Relaxed structures from a DFT study of the reaction B2H6(g) → BH3* + BH3(g) (dissociative adsorption) at two neighbouring atoms of a step's edge (bare Si and bare Si) on otherwise H-covered Si(001)-2×1 with unrebonded SB steps

They can include metastable forms and reference structures, such as a clean host or a free molecule. Learned potentials proposed many of the starting structures, and made any amorphous part.

A slab (B2H104Si204), relaxed in r2SCAN+rVV10 with the first 128 atoms held:
310
Lattice="15.3748 0 0 0 30.7495 0 0 0 27.5" pbc="T T F"
H 1.922 0.789 6
H 5.766 0.789 6
H 9.609 0.789 6
H 13.453 0.789 6
H 1.922 3.055 6
H 5.766 3.055 6
H 9.609 3.055 6
H 13.453 3.055 6
H 1.922 4.633 6
H 5.766 4.633 6
H 9.609 4.633 6
H 13.453 4.633 6
H 1.922 6.899 6
H 5.766 6.899 6
H 9.609 6.899 6
H 13.453 6.899 6
H 1.922 8.476 6
H 5.766 8.476 6
H 9.609 8.476 6
H 13.453 8.476 6
H 1.922 10.742 6
H 5.766 10.742 6
H 9.609 10.742 6
H 13.453 10.742 6
H 1.922 12.32 6
H 5.766 12.32 6
H 9.609 12.32 6
H 13.453 12.32 6
H 1.922 14.586 6
H 5.766 14.586 6
H 9.609 14.586 6
H 13.453 14.586 6
H 1.922 16.164 6
H 5.766 16.164 6
H 9.609 16.164 6
H 13.453 16.164 6
H 1.922 18.43 6
H 5.766 18.43 6
H 9.609 18.43 6
H 13.453 18.43 6
H 1.922 20.007 6
H 5.766 20.007 6
H 9.609 20.007 6
H 13.453 20.007 6
H 1.922 22.273 6
H 5.766 22.273 6
H 9.609 22.273 6
H 13.453 22.273 6
H 1.922 23.851 6
H 5.766 23.851 6
H 9.609 23.851 6
H 13.453 23.851 6
H 1.922 26.117 6
H 5.766 26.117 6
H 9.609 26.117 6
H 13.453 26.117 6
H 1.922 27.695 6
H 5.766 27.695 6
H 9.609 27.695 6
H 13.453 27.695 6
H 1.922 29.961 6
H 5.766 29.961 6
H 9.609 29.961 6
H 13.453 29.961 6
Si 1.922 1.922 6.968
Si 5.766 1.922 6.968
Si 9.609 1.922 6.968
Si 13.453 1.922 6.968
Si 1.922 5.766 6.968
Si 5.766 5.766 6.968
Si 9.609 5.766 6.968
Si 13.453 5.766 6.968
Si 1.922 9.609 6.968
Si 5.766 9.609 6.968
Si 9.609 9.609 6.968
Si 13.453 9.609 6.968
Si 1.922 13.453 6.968
Si 5.766 13.453 6.968
Si 9.609 13.453 6.968
Si 13.453 13.453 6.968
Si 1.922 17.297 6.968
Si 5.766 17.297 6.968
Si 9.609 17.297 6.968
Si 13.453 17.297 6.968
Si 1.922 21.14 6.968
Si 5.766 21.14 6.968
Si 9.609 21.14 6.968
Si 13.453 21.14 6.968
Si 1.922 24.984 6.968
Si 5.766 24.984 6.968
Si 9.609 24.984 6.968
Si 13.453 24.984 6.968
Si 1.922 28.828 6.968
Si 5.766 28.828 6.968
Si 9.609 28.828 6.968
Si 13.453 28.828 6.968
Si 0 1.922 8.327
Si 3.844 1.922 8.327
Si 7.687 1.922 8.327
Si 11.531 1.922 8.327
Si 0 5.766 8.327
Si 3.844 5.766 8.327
Si 7.687 5.766 8.327
Si 11.531 5.766 8.327
Si 0 9.609 8.327
Si 3.844 9.609 8.327
Si 7.687 9.609 8.327
Si 11.531 9.609 8.327
Si 0 13.453 8.327
Si 3.844 13.453 8.327
Si 7.687 13.453 8.327
Si 11.531 13.453 8.327
Si 0 17.297 8.327
Si 3.844 17.297 8.327
Si 7.687 17.297 8.327
Si 11.531 17.297 8.327
Si 0 21.14 8.327
Si 3.844 21.14 8.327
Si 7.687 21.14 8.327
Si 11.531 21.14 8.327
Si 0 24.984 8.327
Si 3.844 24.984 8.327
Si 7.687 24.984 8.327
Si 11.531 24.984 8.327
Si 0 28.828 8.327
Si 3.844 28.828 8.327
Si 7.687 28.828 8.327
Si 11.531 28.828 8.327
Si 0 0.002 9.624
Si 3.843 0.002 9.624
Si 7.688 0.002 9.624
Si 11.531 0.002 9.624
Si 3.841 7.686 9.624
Si 7.69 7.686 9.626
Si 11.534 7.686 9.624
Si 15.372 7.686 9.625
Si 0 3.843 9.745
Si 3.841 3.843 9.744
Si 7.689 3.843 9.744
Si 11.533 3.843 9.743
Si 3.851 11.513 9.713
Si 7.681 11.517 9.714
Si 11.554 11.511 9.718
Si 15.344 11.515 9.719
Si 3.853 15.37 9.684
Si 7.676 15.368 9.687
Si 11.56 15.371 9.69
Si 15.34 15.372 9.686
Si 3.876 19.219 9.682
Si 7.656 19.218 9.682
Si 11.571 19.22 9.678
Si 15.34 19.219 9.681
Si 3.864 23.065 9.687
Si 7.669 23.065 9.687
Si 11.552 23.065 9.686
Si 15.355 23.065 9.686
Si 3.861 26.923 9.715
Si 7.671 26.923 9.715
Si 11.548 26.923 9.714
Si 15.358 26.923 9.714
Si 1.922 0.021 10.932
Si 5.766 0.005 10.932
Si 9.61 0.02 10.932
Si 13.453 0.007 10.933
Si 1.919 7.668 10.932
Si 5.765 7.676 10.93
Si 9.613 7.67 10.932
Si 13.452 7.688 10.938
Si 9.616 19.222 10.948
Si 1.91 15.331 10.989
Si 9.613 15.319 11.002
Si 1.921 19.219 10.953
Si 1.922 23.109 10.994
Si 9.611 23.109 10.995
Si 5.764 3.838 11.147
Si 9.612 3.84 11.149
Si 1.913 11.446 11.052
Si 5.768 11.496 11.123
Si 9.613 11.459 11.059
Si 5.767 15.396 11.088
Si 13.45 15.36 11.118
Si 5.765 19.22 11.122
Si 13.455 19.216 11.125
Si 5.767 23.05 11.1
Si 13.454 23.051 11.1
Si 5.766 26.918 11.14
Si 13.453 26.919 11.14
Si 1.922 26.993 11.052
Si 9.61 26.993 11.053
Si 1.921 3.844 11.153
Si 13.454 3.845 11.151
Si 13.448 11.545 11.162
Si 1.89 13.389 12.328
Si 1.917 17.286 12.267
Si 9.633 17.289 12.256
Si 9.614 21.149 12.267
Si 1.922 21.15 12.268
Si 1.923 25.054 12.334
Si 9.611 25.054 12.335
Si 1.922 1.831 12.416
Si 5.765 1.823 12.411
Si 9.61 1.83 12.416
Si 13.453 1.826 12.411
Si 1.918 5.857 12.416
Si 5.761 5.855 12.406
Si 9.62 5.852 12.409
Si 13.452 5.863 12.41
Si 1.916 9.49 12.399
Si 5.762 9.494 12.412
Si 9.626 9.495 12.4
Si 13.448 9.515 12.409
Si 9.788 13.375 12.377
Si 1.922 28.949 12.399
Si 5.766 28.934 12.408
Si 9.61 28.949 12.399
Si 13.453 28.935 12.407
Si 5.714 13.461 12.469
Si 5.758 17.296 12.521
Si 13.448 17.288 12.512
Si 5.766 21.141 12.523
Si 13.454 21.141 12.519
Si 5.767 24.954 12.497
Si 13.454 24.955 12.496
Si 13.347 13.485 12.557
Si 7.799 13.713 13.538
Si -0.001 1.21 13.628
Si 3.844 1.209 13.628
Si 7.687 1.21 13.628
Si 11.533 1.21 13.628
Si 3.842 6.473 13.628
Si 7.691 6.454 13.613
Si 11.534 6.479 13.631
Si 15.372 6.48 13.629
Si 3.836 8.885 13.624
Si 7.698 8.858 13.597
Si 11.536 8.893 13.636
Si 15.369 8.892 13.625
Si 0 29.548 13.624
Si 3.843 29.547 13.624
Si 7.688 29.548 13.624
Si 11.531 29.548 13.624
Si 7.808 17.328 13.727
Si 0.025 13.477 13.752
Si 3.735 13.484 13.771
Si 0.103 17.296 13.757
Si 3.727 17.296 13.763
Si 11.429 17.264 13.767
Si 0.111 21.138 13.76
Si 3.733 21.138 13.761
Si 7.802 21.14 13.759
Si 11.424 21.131 13.762
Si 0.072 24.957 13.769
Si 3.773 24.956 13.769
Si 7.76 24.956 13.769
Si 11.462 24.955 13.769
Si 11.472 13.167 14.004
H 7.828 12.208 14.517
H 0.087 12.269 14.635
H 3.719 12.254 14.622
H 0.088 26.173 14.64
H 3.758 26.172 14.641
H 7.775 26.172 14.642
H 11.445 26.171 14.642
Si 10.895 15.283 14.935
H 3.848 1.738 15.025
H 7.684 1.739 15.024
H 11.534 1.739 15.025
H 15.372 1.738 15.025
H 3.849 5.947 15.025
H 7.686 5.947 15.018
H 11.531 5.936 15.022
H 15.372 5.949 15.025
H 7.703 9.34 15.012
H 0.012 9.418 15.021
H 3.835 9.415 15.02
H 11.518 9.412 15.034
Si 0.695 15.377 14.986
Si 3.107 15.392 15.001
Si 8.487 15.445 14.973
Si 0.715 19.215 14.976
Si 3.122 19.218 14.98
Si 8.422 19.225 14.98
Si 10.829 19.198 14.972
Si 0.716 23.048 14.995
Si 3.127 23.048 14.996
Si 8.408 23.049 14.996
Si 10.819 23.044 14.994
H 0.008 29.019 15.019
H 3.836 29.018 15.019
H 7.696 29.019 15.019
H 11.524 29.019 15.019
B 7.925 12.343 15.761
H 5.587 11.436 16.006
H 7.603 11.139 16.169
H 8.962 12.681 16.215
H 6.915 12.993 16.254
H 7.831 15.374 16.313
H 0.17 15.407 16.383
H 3.654 15.398 16.391
H 11.318 15.438 16.363
H 0.181 19.218 16.371
H 3.661 19.215 16.372
H 7.87 19.206 16.368
H 11.353 19.215 16.371
H 0.181 23.03 16.388
H 3.664 23.03 16.389
H 7.87 23.028 16.388
H 11.352 23.029 16.388
B 6.537 11.769 16.631
H 6.59 11.747 17.816

A slab (B2H104Si204, net moment 2 μB), relaxed in r2SCAN+rVV10 with the first 128 atoms held:
310
Lattice="15.3748 0 0 0 30.7495 0 0 0 27.5" pbc="T T F"
H 1.922 0.789 6
H 5.766 0.789 6
H 9.609 0.789 6
H 13.453 0.789 6
H 1.922 3.055 6
H 5.766 3.055 6
H 9.609 3.055 6
H 13.453 3.055 6
H 1.922 4.633 6
H 5.766 4.633 6
H 9.609 4.633 6
H 13.453 4.633 6
H 1.922 6.899 6
H 5.766 6.899 6
H 9.609 6.899 6
H 13.453 6.899 6
H 1.922 8.476 6
H 5.766 8.476 6
H 9.609 8.476 6
H 13.453 8.476 6
H 1.922 10.742 6
H 5.766 10.742 6
H 9.609 10.742 6
H 13.453 10.742 6
H 1.922 12.32 6
H 5.766 12.32 6
H 9.609 12.32 6
H 13.453 12.32 6
H 1.922 14.586 6
H 5.766 14.586 6
H 9.609 14.586 6
H 13.453 14.586 6
H 1.922 16.164 6
H 5.766 16.164 6
H 9.609 16.164 6
H 13.453 16.164 6
H 1.922 18.43 6
H 5.766 18.43 6
H 9.609 18.43 6
H 13.453 18.43 6
H 1.922 20.007 6
H 5.766 20.007 6
H 9.609 20.007 6
H 13.453 20.007 6
H 1.922 22.273 6
H 5.766 22.273 6
H 9.609 22.273 6
H 13.453 22.273 6
H 1.922 23.851 6
H 5.766 23.851 6
H 9.609 23.851 6
H 13.453 23.851 6
H 1.922 26.117 6
H 5.766 26.117 6
H 9.609 26.117 6
H 13.453 26.117 6
H 1.922 27.695 6
H 5.766 27.695 6
H 9.609 27.695 6
H 13.453 27.695 6
H 1.922 29.961 6
H 5.766 29.961 6
H 9.609 29.961 6
H 13.453 29.961 6
Si 1.922 1.922 6.968
Si 5.766 1.922 6.968
Si 9.609 1.922 6.968
Si 13.453 1.922 6.968
Si 1.922 5.766 6.968
Si 5.766 5.766 6.968
Si 9.609 5.766 6.968
Si 13.453 5.766 6.968
Si 1.922 9.609 6.968
Si 5.766 9.609 6.968
Si 9.609 9.609 6.968
Si 13.453 9.609 6.968
Si 1.922 13.453 6.968
Si 5.766 13.453 6.968
Si 9.609 13.453 6.968
Si 13.453 13.453 6.968
Si 1.922 17.297 6.968
Si 5.766 17.297 6.968
Si 9.609 17.297 6.968
Si 13.453 17.297 6.968
Si 1.922 21.14 6.968
Si 5.766 21.14 6.968
Si 9.609 21.14 6.968
Si 13.453 21.14 6.968
Si 1.922 24.984 6.968
Si 5.766 24.984 6.968
Si 9.609 24.984 6.968
Si 13.453 24.984 6.968
Si 1.922 28.828 6.968
Si 5.766 28.828 6.968
Si 9.609 28.828 6.968
Si 13.453 28.828 6.968
Si 0 1.922 8.327
Si 3.844 1.922 8.327
Si 7.687 1.922 8.327
Si 11.531 1.922 8.327
Si 0 5.766 8.327
Si 3.844 5.766 8.327
Si 7.687 5.766 8.327
Si 11.531 5.766 8.327
Si 0 9.609 8.327
Si 3.844 9.609 8.327
Si 7.687 9.609 8.327
Si 11.531 9.609 8.327
Si 0 13.453 8.327
Si 3.844 13.453 8.327
Si 7.687 13.453 8.327
Si 11.531 13.453 8.327
Si 0 17.297 8.327
Si 3.844 17.297 8.327
Si 7.687 17.297 8.327
Si 11.531 17.297 8.327
Si 0 21.14 8.327
Si 3.844 21.14 8.327
Si 7.687 21.14 8.327
Si 11.531 21.14 8.327
Si 0 24.984 8.327
Si 3.844 24.984 8.327
Si 7.687 24.984 8.327
Si 11.531 24.984 8.327
Si 0 28.828 8.327
Si 3.844 28.828 8.327
Si 7.687 28.828 8.327
Si 11.531 28.828 8.327
Si 0 0.002 9.624
Si 3.844 0.002 9.624
Si 7.687 0.002 9.624
Si 11.531 0.002 9.624
Si -0.001 7.686 9.625
Si 3.843 7.686 9.625
Si 7.686 7.685 9.624
Si 11.531 7.686 9.625
Si 0 3.844 9.745
Si 3.843 3.844 9.746
Si 7.688 3.844 9.745
Si 11.53 3.844 9.746
Si 3.86 11.514 9.714
Si 7.671 11.514 9.714
Si 11.549 11.514 9.715
Si 15.357 11.514 9.716
Si 3.864 15.373 9.683
Si 7.664 15.371 9.685
Si 11.557 15.369 9.688
Si 15.357 15.373 9.684
Si 3.878 19.218 9.683
Si 7.654 19.217 9.684
Si 11.565 19.217 9.684
Si 15.34 19.218 9.683
Si 3.864 23.065 9.686
Si 7.667 23.065 9.686
Si 11.551 23.065 9.686
Si 15.355 23.065 9.686
Si 3.86 26.923 9.714
Si 7.67 26.923 9.714
Si 11.548 26.923 9.714
Si 15.358 26.923 9.714
Si 1.922 0.021 10.932
Si 5.765 0.006 10.932
Si 9.609 0.02 10.932
Si 13.453 0.006 10.932
Si 1.921 7.668 10.932
Si 5.765 7.68 10.932
Si 9.608 7.664 10.93
Si 13.452 7.682 10.936
Si 9.609 11.439 11.05
Si 1.924 15.332 10.989
Si 9.609 15.328 10.986
Si 1.922 19.219 10.954
Si 9.61 19.214 10.957
Si 1.922 23.109 10.995
Si 9.609 23.108 10.994
Si 1.922 11.445 11.053
Si 5.766 11.515 11.139
Si 13.452 11.513 11.143
Si 5.764 15.385 11.1
Si 13.458 15.381 11.104
Si 5.766 19.216 11.126
Si 13.453 19.214 11.128
Si 5.765 23.051 11.1
Si 13.453 23.05 11.1
Si 5.765 26.919 11.14
Si 13.453 26.919 11.14
Si 1.922 26.994 11.052
Si 9.609 26.993 11.052
Si 1.922 3.844 11.153
Si 5.766 3.844 11.152
Si 9.608 3.843 11.154
Si 13.453 3.844 11.151
Si 1.924 13.391 12.327
Si 9.607 13.373 12.336
Si 1.922 17.287 12.269
Si 9.61 17.277 12.273
Si 9.609 21.149 12.268
Si 1.922 21.15 12.268
Si 1.922 25.055 12.334
Si 9.609 25.054 12.333
Si 1.922 1.831 12.416
Si 5.766 1.825 12.411
Si 9.609 1.83 12.416
Si 13.453 1.825 12.411
Si 1.921 5.857 12.416
Si 5.766 5.863 12.413
Si 9.607 5.856 12.417
Si 13.452 5.861 12.412
Si 1.92 9.489 12.4
Si 5.764 9.501 12.407
Si 9.608 9.485 12.394
Si 13.45 9.502 12.415
Si 1.922 28.95 12.399
Si 5.765 28.935 12.407
Si 9.609 28.949 12.399
Si 13.453 28.934 12.407
Si 5.762 13.473 12.499
Si 13.463 13.47 12.505
Si 5.766 17.291 12.525
Si 13.453 17.289 12.527
Si 5.765 21.142 12.522
Si 13.453 21.141 12.522
Si 5.765 24.956 12.496
Si 13.453 24.955 12.496
Si -0.001 1.21 13.628
Si 3.844 1.21 13.629
Si 7.686 1.209 13.629
Si 11.532 1.21 13.628
Si -0.001 6.477 13.63
Si 3.843 6.478 13.629
Si 7.686 6.481 13.63
Si 11.53 6.476 13.628
Si 0.001 8.889 13.627
Si 3.842 8.889 13.623
Si 7.688 8.895 13.623
Si 11.524 8.888 13.625
Si 0 29.548 13.624
Si 3.843 29.548 13.624
Si 7.688 29.548 13.624
Si 11.531 29.548 13.624
Si 7.76 13.53 13.737
Si 11.458 13.537 13.729
Si 0.085 13.475 13.773
Si 3.769 13.48 13.769
Si 0.112 17.293 13.764
Si 3.733 17.297 13.762
Si 7.799 17.3 13.764
Si 11.42 17.301 13.767
Si 0.111 21.137 13.762
Si 3.733 21.139 13.761
Si 7.798 21.143 13.76
Si 11.42 21.144 13.761
Si 0.071 24.956 13.769
Si 3.773 24.957 13.769
Si 7.758 24.959 13.768
Si 11.46 24.96 13.767
H 0.143 12.249 14.626
H 3.745 12.26 14.637
H 0.087 26.172 14.641
H 3.756 26.173 14.64
H 7.775 26.177 14.637
H 11.443 26.179 14.636
H 3.847 1.738 15.025
H 7.684 1.737 15.025
H 11.534 1.738 15.025
H 15.371 1.738 15.025
H 3.846 5.95 15.025
H 11.531 5.948 15.025
H 15.372 5.948 15.026
H 7.684 5.953 15.027
H 0.013 9.417 15.023
H 3.836 9.419 15.019
H 7.698 9.432 15.016
H 11.502 9.409 15.021
Si 0.719 15.384 15.001
Si 3.13 15.387 14.999
Si 8.407 15.388 15.009
Si 10.812 15.388 15.007
Si 0.719 19.216 14.98
Si 3.126 19.218 14.98
Si 8.406 19.224 14.981
Si 10.812 19.226 14.981
Si 0.716 23.048 14.996
Si 3.127 23.049 14.996
Si 8.404 23.053 14.996
Si 10.815 23.054 14.996
H 0.008 29.018 15.019
H 3.836 29.018 15.019
H 7.695 29.018 15.019
H 11.523 29.018 15.019
H 13.269 11.259 15.6
B 12.908 12.037 16.423
H 13.289 13.165 16.425
H 0.184 15.404 16.394
H 3.67 15.405 16.39
H 7.859 15.413 16.396
H 11.359 15.398 16.395
H 0.182 19.218 16.373
H 3.663 19.219 16.373
H 7.868 19.223 16.373
H 11.35 19.226 16.374
H 0.18 23.03 16.389
H 3.663 23.031 16.389
H 7.867 23.032 16.389
H 11.351 23.033 16.389
H 11.595 12.01 16.5
H 13.13 11.515 17.618
H 11.446 10.382 17.704
B 11.823 11.509 17.695
H 11.476 12.296 18.514

A slab (B2H104Si204, net moment 2 μB), relaxed in r2SCAN+rVV10 with the first 128 atoms held:
310
Lattice="15.3748 0 0 0 30.7495 0 0 0 27.5" pbc="T T F"
H 1.922 0.789 6
H 5.766 0.789 6
H 9.609 0.789 6
H 13.453 0.789 6
H 1.922 3.055 6
H 5.766 3.055 6
H 9.609 3.055 6
H 13.453 3.055 6
H 1.922 4.633 6
H 5.766 4.633 6
H 9.609 4.633 6
H 13.453 4.633 6
H 1.922 6.899 6
H 5.766 6.899 6
H 9.609 6.899 6
H 13.453 6.899 6
H 1.922 8.476 6
H 5.766 8.476 6
H 9.609 8.476 6
H 13.453 8.476 6
H 1.922 10.742 6
H 5.766 10.742 6
H 9.609 10.742 6
H 13.453 10.742 6
H 1.922 12.32 6
H 5.766 12.32 6
H 9.609 12.32 6
H 13.453 12.32 6
H 1.922 14.586 6
H 5.766 14.586 6
H 9.609 14.586 6
H 13.453 14.586 6
H 1.922 16.164 6
H 5.766 16.164 6
H 9.609 16.164 6
H 13.453 16.164 6
H 1.922 18.43 6
H 5.766 18.43 6
H 9.609 18.43 6
H 13.453 18.43 6
H 1.922 20.007 6
H 5.766 20.007 6
H 9.609 20.007 6
H 13.453 20.007 6
H 1.922 22.273 6
H 5.766 22.273 6
H 9.609 22.273 6
H 13.453 22.273 6
H 1.922 23.851 6
H 5.766 23.851 6
H 9.609 23.851 6
H 13.453 23.851 6
H 1.922 26.117 6
H 5.766 26.117 6
H 9.609 26.117 6
H 13.453 26.117 6
H 1.922 27.695 6
H 5.766 27.695 6
H 9.609 27.695 6
H 13.453 27.695 6
H 1.922 29.961 6
H 5.766 29.961 6
H 9.609 29.961 6
H 13.453 29.961 6
Si 1.922 1.922 6.968
Si 5.766 1.922 6.968
Si 9.609 1.922 6.968
Si 13.453 1.922 6.968
Si 1.922 5.766 6.968
Si 5.766 5.766 6.968
Si 9.609 5.766 6.968
Si 13.453 5.766 6.968
Si 1.922 9.609 6.968
Si 5.766 9.609 6.968
Si 9.609 9.609 6.968
Si 13.453 9.609 6.968
Si 1.922 13.453 6.968
Si 5.766 13.453 6.968
Si 9.609 13.453 6.968
Si 13.453 13.453 6.968
Si 1.922 17.297 6.968
Si 5.766 17.297 6.968
Si 9.609 17.297 6.968
Si 13.453 17.297 6.968
Si 1.922 21.14 6.968
Si 5.766 21.14 6.968
Si 9.609 21.14 6.968
Si 13.453 21.14 6.968
Si 1.922 24.984 6.968
Si 5.766 24.984 6.968
Si 9.609 24.984 6.968
Si 13.453 24.984 6.968
Si 1.922 28.828 6.968
Si 5.766 28.828 6.968
Si 9.609 28.828 6.968
Si 13.453 28.828 6.968
Si 0 1.922 8.327
Si 3.844 1.922 8.327
Si 7.687 1.922 8.327
Si 11.531 1.922 8.327
Si 0 5.766 8.327
Si 3.844 5.766 8.327
Si 7.687 5.766 8.327
Si 11.531 5.766 8.327
Si 0 9.609 8.327
Si 3.844 9.609 8.327
Si 7.687 9.609 8.327
Si 11.531 9.609 8.327
Si 0 13.453 8.327
Si 3.844 13.453 8.327
Si 7.687 13.453 8.327
Si 11.531 13.453 8.327
Si 0 17.297 8.327
Si 3.844 17.297 8.327
Si 7.687 17.297 8.327
Si 11.531 17.297 8.327
Si 0 21.14 8.327
Si 3.844 21.14 8.327
Si 7.687 21.14 8.327
Si 11.531 21.14 8.327
Si 0 24.984 8.327
Si 3.844 24.984 8.327
Si 7.687 24.984 8.327
Si 11.531 24.984 8.327
Si 0 28.828 8.327
Si 3.844 28.828 8.327
Si 7.687 28.828 8.327
Si 11.531 28.828 8.327
Si 0 0.002 9.624
Si 3.844 0.002 9.624
Si 7.687 0.002 9.624
Si 11.531 0.002 9.624
Si 0 7.686 9.624
Si 3.842 7.685 9.624
Si 7.688 7.686 9.625
Si 11.529 7.686 9.625
Si 0 3.844 9.746
Si 3.843 3.843 9.745
Si 7.688 3.844 9.746
Si 11.53 3.844 9.745
Si 3.861 11.514 9.715
Si 7.672 11.514 9.715
Si 11.547 11.514 9.715
Si 15.357 11.514 9.715
Si 3.862 15.372 9.685
Si 7.665 15.371 9.686
Si 11.556 15.37 9.687
Si 15.357 15.373 9.684
Si 3.878 19.218 9.683
Si 7.654 19.217 9.683
Si 11.565 19.217 9.683
Si 15.341 19.218 9.683
Si 3.864 23.065 9.686
Si 7.667 23.065 9.686
Si 11.551 23.065 9.686
Si 15.355 23.065 9.686
Si 3.861 26.923 9.714
Si 7.67 26.923 9.714
Si 11.548 26.923 9.714
Si 15.358 26.923 9.714
Si 1.922 0.021 10.932
Si 5.765 0.006 10.932
Si 9.609 0.02 10.932
Si 13.453 0.006 10.932
Si 1.921 7.666 10.932
Si 5.764 7.678 10.93
Si 9.609 7.668 10.936
Si 13.452 7.68 10.932
Si 1.922 15.328 10.994
Si 9.61 15.325 10.988
Si 1.922 19.218 10.954
Si 9.61 19.214 10.956
Si 1.922 23.109 10.995
Si 9.609 23.108 10.994
Si 1.922 11.443 11.053
Si 9.609 11.439 11.055
Si 5.767 11.514 11.14
Si 13.452 11.516 11.14
Si 5.764 15.385 11.1
Si 13.457 15.385 11.099
Si 5.766 19.216 11.126
Si 13.453 19.216 11.127
Si 5.765 23.051 11.1
Si 13.453 23.051 11.1
Si 5.765 26.919 11.14
Si 13.453 26.919 11.14
Si 1.922 26.994 11.052
Si 9.609 26.994 11.052
Si 1.922 3.844 11.153
Si 5.765 3.842 11.15
Si 9.609 3.844 11.154
Si 13.452 3.844 11.151
Si 1.922 13.383 12.334
Si 9.615 13.374 12.342
Si 1.922 17.286 12.269
Si 9.611 17.278 12.271
Si 1.922 21.15 12.268
Si 9.61 21.149 12.268
Si 1.922 25.054 12.334
Si 9.609 25.054 12.333
Si 1.922 1.831 12.416
Si 5.765 1.825 12.411
Si 9.609 1.831 12.416
Si 13.453 1.825 12.411
Si 1.921 5.856 12.416
Si 5.764 5.86 12.41
Si 9.609 5.856 12.417
Si 13.452 5.862 12.412
Si 1.921 9.487 12.4
Si 5.764 9.498 12.405
Si 9.607 9.488 12.407
Si 13.452 9.501 12.406
Si 1.922 28.949 12.399
Si 5.765 28.934 12.408
Si 9.609 28.949 12.399
Si 13.453 28.934 12.407
Si 5.76 13.473 12.499
Si 13.458 13.476 12.498
Si 5.765 17.291 12.525
Si 13.453 17.291 12.525
Si 5.765 21.142 12.522
Si 13.453 21.142 12.522
Si 5.765 24.956 12.495
Si 13.453 24.956 12.495
Si -0.001 1.21 13.628
Si 3.844 1.21 13.628
Si 7.687 1.21 13.628
Si 11.532 1.21 13.628
Si -0.001 6.477 13.628
Si 3.844 6.476 13.628
Si 7.685 6.475 13.627
Si 11.532 6.479 13.63
Si -0.001 8.888 13.623
Si 3.843 8.888 13.623
Si 7.682 8.887 13.625
Si 11.532 8.893 13.627
Si 0 29.548 13.624
Si 3.843 29.548 13.624
Si 7.688 29.548 13.624
Si 11.531 29.548 13.624
Si 7.76 13.54 13.731
Si 11.465 13.523 13.741
Si 0.073 13.478 13.773
Si 3.769 13.478 13.774
Si 0.112 17.297 13.763
Si 3.732 17.297 13.763
Si 7.8 17.304 13.763
Si 11.421 17.303 13.764
Si 0.111 21.139 13.761
Si 3.733 21.139 13.761
Si 7.799 21.144 13.76
Si 11.421 21.145 13.76
Si 0.071 24.957 13.768
Si 3.773 24.957 13.768
Si 7.758 24.96 13.767
Si 11.46 24.96 13.767
H 0.094 12.261 14.643
H 3.75 12.261 14.644
H 0.087 26.174 14.64
H 3.756 26.174 14.64
H 7.775 26.178 14.637
H 11.443 26.179 14.636
H 3.847 1.738 15.025
H 7.684 1.738 15.025
H 11.534 1.738 15.025
H 15.371 1.738 15.025
H 3.847 5.947 15.024
H 7.681 5.947 15.023
H 11.535 5.949 15.026
H 15.371 5.948 15.025
H 0.006 9.418 15.019
H 3.837 9.418 15.018
H 7.672 9.406 15.022
H 11.536 9.422 15.023
Si 0.716 15.387 14.999
Si 3.127 15.388 15
Si 8.411 15.393 15.005
Si 10.818 15.388 15.002
Si 0.718 19.218 14.98
Si 3.126 19.219 14.98
Si 8.408 19.226 14.981
Si 10.814 19.226 14.981
Si 0.716 23.049 14.996
Si 3.127 23.049 14.996
Si 8.404 23.054 14.996
Si 10.815 23.054 14.996
H 0.008 29.018 15.019
H 3.836 29.018 15.019
H 7.695 29.018 15.019
H 11.523 29.018 15.019
H 9.55 11.239 15.541
H 0.18 15.407 16.392
H 3.665 15.407 16.392
H 7.868 15.408 16.396
H 11.352 15.408 16.396
H 0.182 19.219 16.373
H 3.662 19.219 16.373
H 7.869 19.224 16.374
H 11.352 19.225 16.373
H 0.18 23.031 16.389
H 3.664 23.031 16.389
H 7.867 23.033 16.389
H 11.352 23.033 16.389
B 9.163 11.697 16.568
H 9.573 12.943 16.668
H 8.02 11.641 16.891
H 11.469 12.506 17.28
H 9.905 11.226 17.551
B 10.333 12.464 17.629
H 9.972 12.932 18.66
